Relaxed surfaces of RuZn (P4/nmm)

Miller indices refer to the conventional cell with roughly a = 2.8 Å, c = 6.8 Å. A slab's termination, or an adsorbate's site, needn't be the most stable one. Unless it was free, the lattice is the bulk crystal's, which may come from another functional.

A (001) slab (4 Ru and 4 Zn atoms), relaxed in LDA:
8
Lattice="2.7859 0 0 0 2.7859 0 0 0 26.1365" pbc="T T F"
Zn 2.089 2.089 7.26
Ru 0.696 0.696 8.902
Ru 2.089 2.089 10.536
Zn 0.696 0.696 12.237
Zn 2.089 2.089 13.9
Ru 0.696 0.696 15.601
Ru 2.089 2.089 17.234
Zn 0.696 0.696 18.876
